Relaxed structures: In0.5625Ga0.4375As/In0.75Al0.25As0.75Sb0.25 on InAs(001)

Each layer is strained to the substrate's lattice, and an alloy is one quasirandom cell.

A superlattice of the two layers (Al6As43Ga11In31Sb5), relaxed in r2SCAN:
96
Lattice="8.6069 0 0 0 8.6069 0 0 0 35.3595" pbc="T T T"
In 8.59 4.328 0.625
Ga 4.324 4.343 0.726
In 0.01 8.583 0.737
In 4.304 8.574 0.806
As 6.385 4.315 2.135
As 2.227 4.396 2.069
As 6.475 0.003 2.311
As 2.138 8.509 2.29
Ga 6.449 6.404 3.546
In 2.16 2.219 3.594
Ga 6.443 2.218 3.56
Ga 2.163 6.382 3.552
As 8.604 6.346 4.866
As 4.311 6.357 4.877
As 4.421 2.251 4.991
As 8.487 2.261 4.975
Ga 4.346 4.342 6.332
Ga 8.564 4.341 6.328
In 4.343 8.57 6.353
In 8.562 8.57 6.356
As 2.15 4.306 7.599
As 6.456 4.409 7.721
As 2.158 0.009 7.807
As 6.442 8.5 7.929
In 2.168 2.224 9.238
In 6.442 2.215 9.248
In 2.162 6.394 9.225
Ga 6.441 6.388 9.232
As 8.493 6.421 10.617
As 0.002 2.17 10.74
As 4.412 6.331 10.672
As 4.305 2.275 10.798
In 4.349 8.567 12.125
Ga 4.342 4.346 12.18
In 8.568 4.338 12.225
In 8.548 8.56 12.173
As 2.27 4.419 13.566
As 2.168 8.484 13.585
As 6.332 4.305 13.688
As 6.422 0 13.752
In 2.205 2.144 14.96
Ga 6.392 6.437 15.042
Ga 2.206 6.457 14.992
Ga 6.38 2.171 15.051
As 0.012 6.437 16.234
As 8.522 2.163 16.307
As 4.364 2.134 16.528
As 4.281 6.471 16.453
In 0.067 4.325 17.802
Al 4.229 4.321 17.774
In 8.578 8.582 17.781
Al 4.316 8.588 17.853
As 2.231 8.593 19.193
As 2.266 4.314 19.259
Sb 6.352 4.33 19.337
As 6.363 8.579 19.266
In 2.19 2.121 20.746
In 2.208 6.485 20.799
In 6.422 2.039 20.899
In 6.414 6.57 20.964
As 0.053 2.13 22.308
As 4.247 2.03 22.394
As 0.052 6.477 22.354
As 4.257 6.567 22.487
Al 4.204 0.037 23.844
In 4.244 4.26 23.836
In 0.089 0.016 23.896
In 0.073 4.289 23.855
As 2.284 0.027 25.351
Sb 6.334 0.117 25.438
As 2.18 4.285 25.441
Sb 6.44 4.191 25.537
In 2.298 6.495 26.885
In 2.21 2.117 26.967
In 6.289 6.485 27.082
Al 6.406 2.121 27.183
As 8.567 2.089 28.416
Sb 0.05 6.495 28.501
As 4.341 2.13 28.612
As 4.227 6.478 28.711
Al 4.208 4.28 29.943
Al 4.288 0.028 30.044
In 0.114 4.178 29.997
In 0.005 0.104 30.152
As 2.293 0.045 31.521
As 6.311 0.042 31.503
As 2.283 4.257 31.483
Sb 6.364 4.276 31.464
In 2.226 6.446 33.002
In 2.25 2.161 33.099
In 6.409 6.535 33.069
In 6.378 2.088 33.166
As 0.025 2.116 34.544
As 0.021 6.495 34.479
As 4.309 6.382 34.657
As 4.293 2.23 34.77
